Relaxed structures: P6/mmm ZrB2(10-11) on C2/m NbAs2(10-1)

8 cells of ZrB2(10-11) on 4 of NbAs2(10-1), with [4-51-3] along [111]; the film is strained by +4.7% and +0.4% in the plane and −0.4% along its normal. The learned potential PET-MAD placed the film on the substrate, for up to three pairs of terminations. DFT then relaxed up to 6 Å on each side of the interface, with the rest of the substrate held and the rest of the film rigid, and the same atoms of each slab alone.

The interface (64 As, 96 B, 32 Nb and 48 Zr atoms), relaxed in r2SCAN+rVV10:
240
Lattice="3.4045 8.7606 0 -10.2135 8.7606 0 0 0 40.32" pbc="T T F"
As -6.808 8.428 6.908
As -3.403 8.428 6.908
As 0.001 8.428 6.908
As -6.808 17.188 6.908
As -3.405 3.318 7.389
As 0 3.318 7.389
As -6.809 12.078 7.389
As -3.405 12.078 7.389
Nb -8.516 10.199 8.055
Nb -5.111 10.199 8.055
Nb -1.707 10.199 8.055
Nb 1.698 10.199 8.055
Nb -5.108 7.22 8.577
Nb -1.703 7.22 8.577
Nb 1.701 7.22 8.577
Nb -5.108 15.98 8.577
As -3.403 5.174 8.935
As 0.002 5.174 8.935
As -6.807 13.935 8.935
As -3.403 13.935 8.935
As -0.002 0.16 9.769
As -6.811 8.921 9.769
As -3.407 8.921 9.769
As -0.002 8.921 9.769
As -1.704 2.635 10.431
As -8.513 11.396 10.431
As -5.109 11.396 10.431
As -1.704 11.396 10.431
As -5.109 6.361 11.082
As -1.704 6.361 11.082
As 1.7 6.361 11.082
As -5.109 15.122 11.082
Nb -3.407 4.376 11.572
Nb -0.002 4.376 11.572
Nb -6.811 13.136 11.572
Nb -3.407 13.136 11.572
Nb 0 1.377 12.158
Nb -6.809 10.138 12.158
Nb -3.405 10.138 12.158
Nb 0 10.138 12.158
As -8.511 8.159 12.689
As -5.107 8.159 12.689
As -1.702 8.159 12.689
As 1.702 8.159 12.689
As -1.702 3.121 13.334
As -8.511 11.882 13.334
As -5.107 11.882 13.334
As -1.702 11.882 13.334
As -3.405 5.562 14.052
As 0 5.562 14.052
As -6.809 14.322 14.052
As -3.405 14.322 14.052
As 0 0.524 14.696
As -6.809 9.285 14.696
As -3.405 9.285 14.696
As 0 9.285 14.696
Nb -8.511 7.306 15.228
Nb -5.107 7.306 15.228
Nb -1.702 7.306 15.228
Nb 1.702 7.306 15.228
Nb -1.697 4.339 15.808
Nb -8.513 13.107 15.819
Nb -5.105 13.088 15.781
Nb -1.704 13.106 15.82
As 0.012 2.374 16.238
As -6.827 11.12 16.295
As -3.38 11.121 16.283
As -0.013 11.137 16.277
As -6.815 6.098 16.976
As -3.409 6.062 17.007
As -0.012 6.091 17.02
As -6.811 14.853 16.971
As -8.492 8.515 17.631
As 1.671 8.479 17.636
As -5.133 8.45 17.662
As -1.699 8.518 17.656
As -5.081 12.251 18.293
As -1.688 3.52 18.387
As -1.758 12.218 18.437
As -8.517 12.267 18.429
Nb -0.017 1.512 18.672
Nb -3.448 10.214 18.743
Nb 0.018 10.282 18.735
Nb -6.795 10.286 18.79
Nb -6.789 16.033 19.42
Nb -6.887 7.28 19.494
Nb -3.368 7.255 19.463
Nb -0.104 7.367 19.547
As -5.128 14.071 19.84
As -1.637 5.152 20.237
As 1.684 5.54 20.162
As -5.095 5.364 20.262
As 1.768 9.117 20.388
As -8.589 9.301 20.353
As -1.75 9.471 20.443
As -5.141 8.905 20.485
B -1.407 4.131 22.128
B -7.341 15.086 22.117
B -1.854 7.355 22.163
B -2.238 10.549 22.234
B -6.849 11.711 22.249
B -2.63 13.891 22.178
B -6.459 8.443 22.257
B 2.412 9.54 22.275
Zr 0.883 2.627 22.398
Zr -3.831 3.763 22.436
Zr 0.375 5.943 22.473
Zr -4.253 7.051 22.505
Zr -0.016 9.228 22.516
Zr -5.156 13.587 22.476
Zr -8.956 8.077 22.565
Zr -4.716 10.387 22.584
B -1.718 2.387 22.801
B -6.796 6.727 22.802
B -2.978 12.202 22.755
B -7.62 13.246 22.829
B -2.131 5.665 22.899
B 2.139 7.805 22.92
B -2.572 8.909 22.932
B -7.197 10.018 22.869
B 1.434 4.385 24.231
B -3.253 5.496 24.278
B 0.995 7.66 24.285
B -3.69 8.779 24.311
B -8.359 9.871 24.263
B 0.584 11.002 24.262
B -4.088 12.089 24.28
B -4.515 15.329 24.267
Zr -0.669 0.812 24.635
Zr -1.091 4.098 24.611
Zr -5.76 5.178 24.633
Zr -7.054 15.014 24.636
Zr -1.52 7.379 24.652
Zr -6.194 8.464 24.668
Zr -1.938 10.66 24.651
Zr -6.616 11.75 24.686
B -3.617 3.781 24.965
B 0.642 5.967 24.987
B -4.046 7.064 25.005
B -8.722 8.155 25.007
B 0.218 9.258 24.995
B -4.459 10.354 25.021
B -9.153 11.44 24.952
B -4.879 13.632 24.991
B -0.049 2.55 26.425
B -0.473 5.824 26.43
B -5.15 6.922 26.445
B -0.896 9.123 26.438
B -1.318 12.407 26.438
B -5.999 13.502 26.442
B -6.435 16.776 26.434
B -5.576 10.215 26.454
Zr -2.568 2.242 26.789
Zr 1.684 4.427 26.788
Zr -2.994 5.521 26.799
Zr -7.676 6.615 26.8
Zr 1.265 7.713 26.8
Zr -3.418 8.806 26.812
Zr -8.108 9.903 26.8
Zr -3.843 12.1 26.803
B -0.407 0.834 27.161
B -0.833 4.12 27.161
B -5.514 5.215 27.161
B -1.258 7.405 27.161
B -5.939 8.5 27.161
B -1.684 10.69 27.161
B -6.365 11.785 27.161
B -6.791 15.07 27.161
B -1.94 3.981 28.591
B 2.316 6.171 28.591
B -2.365 7.266 28.591
B -7.046 8.361 28.591
B 1.89 9.457 28.591
B -2.791 10.552 28.591
B -7.472 11.647 28.591
B -3.216 13.837 28.591
Zr 0.224 2.579 28.948
Zr -0.201 5.865 28.948
Zr -4.882 6.96 28.948
Zr -0.627 9.15 28.948
Zr -5.308 10.245 28.948
Zr -1.052 12.435 28.948
Zr -5.733 13.53 28.948
Zr -6.159 16.815 28.948
B -2.3 2.271 29.305
B -2.725 5.556 29.305
B -7.407 6.651 29.305
B 1.53 7.746 29.305
B -3.151 8.841 29.305
B -7.832 9.936 29.305
B -3.576 12.127 29.305
B -8.258 13.222 29.305
B 0.845 4.323 30.757
B -3.836 5.418 30.757
B 0.42 7.608 30.757
B -4.261 8.704 30.757
B -8.943 9.799 30.757
B -0.006 10.894 30.757
B -4.687 11.989 30.757
B -5.113 15.274 30.757
Zr -1.683 4.016 31.07
Zr -2.108 7.301 31.07
Zr -6.789 8.397 31.07
Zr 2.147 9.492 31.07
Zr -2.534 10.587 31.07
Zr -7.215 11.682 31.07
Zr -2.959 13.872 31.07
Zr -7.641 14.967 31.07
B 0.478 2.612 31.471
B -4.204 3.707 31.471
B 0.052 5.897 31.471
B -4.629 6.993 31.471
B -9.31 8.088 31.471
B -0.373 9.183 31.471
B -5.055 10.278 31.471
B -5.48 13.563 31.471
B -0.665 2.471 33.002
B -1.09 5.756 33.002
B -5.771 6.851 33.002
B -1.516 9.041 33.002
B -6.197 10.136 33.002
B -1.941 12.326 33.002
B -6.622 13.421 33.002
B -7.048 16.707 33.002
Zr 1.083 4.355 33.226
Zr -3.598 5.45 33.226
Zr 0.657 7.64 33.226
Zr -4.024 8.735 33.226
Zr -8.705 9.83 33.226
Zr 0.232 10.925 33.226
Zr -4.449 12.02 33.226
Zr -4.875 15.306 33.226
B -1.492 4.04 33.481
B -1.917 7.325 33.481
B -6.598 8.42 33.481
B 2.338 9.515 33.481
B -2.343 10.61 33.481
B -7.024 11.705 33.481
B -2.768 13.896 33.481
B -7.449 14.991 33.481

The strained slab of P6/mmm ZrB2(10-11) alone (96 B and 48 Zr atoms), relaxed in r2SCAN+rVV10:
144
Lattice="3.4045 8.7606 0 -10.2135 8.7606 0 0 0 25.6" pbc="T T F"
B -0.836 0.783 7.207
B -1.261 4.069 7.207
B -5.943 5.164 7.207
B -1.687 7.354 7.207
B -6.368 8.449 7.207
B -2.112 10.639 7.207
B -6.794 11.734 7.207
B -7.219 15.02 7.207
Zr 0.8 2.653 7.401
Zr -3.882 3.748 7.401
Zr 0.374 5.938 7.401
Zr -4.307 7.033 7.401
Zr -8.988 8.128 7.401
Zr -0.052 9.223 7.401
Zr -4.733 10.318 7.401
Zr -5.158 13.603 7.401
B -1.671 2.349 7.723
B -2.097 5.634 7.723
B -6.778 6.729 7.723
B 2.159 7.824 7.723
B -2.522 8.919 7.723
B -7.204 10.014 7.723
B -2.948 12.204 7.723
B -7.629 13.299 7.723
B 1.415 4.396 9.171
B -3.266 5.491 9.171
B 0.989 7.681 9.171
B -3.692 8.776 9.171
B -8.373 9.871 9.171
B 0.564 10.966 9.171
B -4.117 12.061 9.171
B -4.543 15.346 9.171
Zr -0.679 0.801 9.605
Zr -1.105 4.086 9.605
Zr -5.786 5.181 9.605
Zr -1.53 7.371 9.605
Zr -6.211 8.466 9.605
Zr -1.956 10.656 9.605
Zr -6.637 11.751 9.605
Zr -7.062 15.037 9.605
B -3.636 3.776 9.9
B 0.62 5.966 9.9
B -4.061 7.061 9.9
B -8.742 8.156 9.9
B 0.194 9.252 9.9
B -4.487 10.347 9.9
B -9.168 11.442 9.9
B -4.912 13.632 9.9
B -0.061 2.545 11.366
B -0.487 5.83 11.366
B -5.168 6.925 11.366
B -0.912 9.115 11.366
B -5.593 10.211 11.366
B -1.338 12.401 11.366
B -6.019 13.496 11.366
B -6.445 16.781 11.366
Zr -2.595 2.235 11.724
Zr 1.661 4.425 11.724
Zr -3.021 5.521 11.724
Zr -7.702 6.616 11.724
Zr 1.235 7.711 11.724
Zr -3.446 8.806 11.724
Zr -8.127 9.901 11.724
Zr -3.872 12.091 11.724
B -0.425 0.831 12.087
B -0.851 4.117 12.087
B -5.532 5.212 12.087
B -1.277 7.402 12.087
B -5.958 8.497 12.087
B -1.702 10.687 12.087
B -6.383 11.782 12.087
B -6.809 15.067 12.087
B -1.958 3.978 13.518
B 2.298 6.168 13.518
B -2.384 7.263 13.518
B -7.065 8.358 13.518
B 1.872 9.454 13.518
B -2.809 10.549 13.518
B -7.49 11.644 13.518
B -3.235 13.834 13.518
Zr 0.206 2.576 13.875
Zr -0.219 5.862 13.875
Zr -4.901 6.957 13.875
Zr -0.645 9.147 13.875
Zr -5.326 10.242 13.875
Zr -1.07 12.432 13.875
Zr -5.752 13.527 13.875
Zr -6.177 16.812 13.875
B -2.318 2.268 14.231
B -2.744 5.553 14.231
B -7.425 6.648 14.231
B 1.512 7.743 14.231
B -3.169 8.838 14.231
B -7.85 9.933 14.231
B -3.595 12.124 14.231
B -8.276 13.219 14.231
B 0.827 4.32 15.684
B -3.854 5.415 15.684
B 0.401 7.605 15.684
B -4.28 8.7 15.684
B -8.961 9.796 15.684
B -0.024 10.891 15.684
B -4.705 11.986 15.684
B -5.131 15.271 15.684
Zr -1.701 4.013 15.996
Zr -2.127 7.298 15.996
Zr -6.808 8.393 15.996
Zr 2.129 9.489 15.996
Zr -2.552 10.584 15.996
Zr -7.233 11.679 15.996
Zr -2.978 13.869 15.996
Zr -7.659 14.964 15.996
B 0.459 2.609 16.397
B -4.222 3.704 16.397
B 0.034 5.894 16.397
B -4.647 6.99 16.397
B -9.329 8.085 16.397
B -0.392 9.18 16.397
B -5.073 10.275 16.397
B -5.498 13.56 16.397
B -0.683 2.468 17.929
B -1.108 5.753 17.929
B -5.79 6.848 17.929
B -1.534 9.038 17.929
B -6.215 10.133 17.929
B -1.96 12.323 17.929
B -6.641 13.418 17.929
B -7.066 16.704 17.929
Zr 1.065 4.352 18.152
Zr -3.616 5.447 18.152
Zr 0.639 7.637 18.152
Zr -4.042 8.732 18.152
Zr -8.723 9.827 18.152
Zr 0.214 10.922 18.152
Zr -4.468 12.017 18.152
Zr -4.893 15.303 18.152
B -1.51 4.037 18.407
B -1.935 7.322 18.407
B -6.617 8.417 18.407
B 2.32 9.512 18.407
B -2.361 10.607 18.407
B -7.042 11.702 18.407
B -2.787 13.893 18.407
B -7.468 14.988 18.407
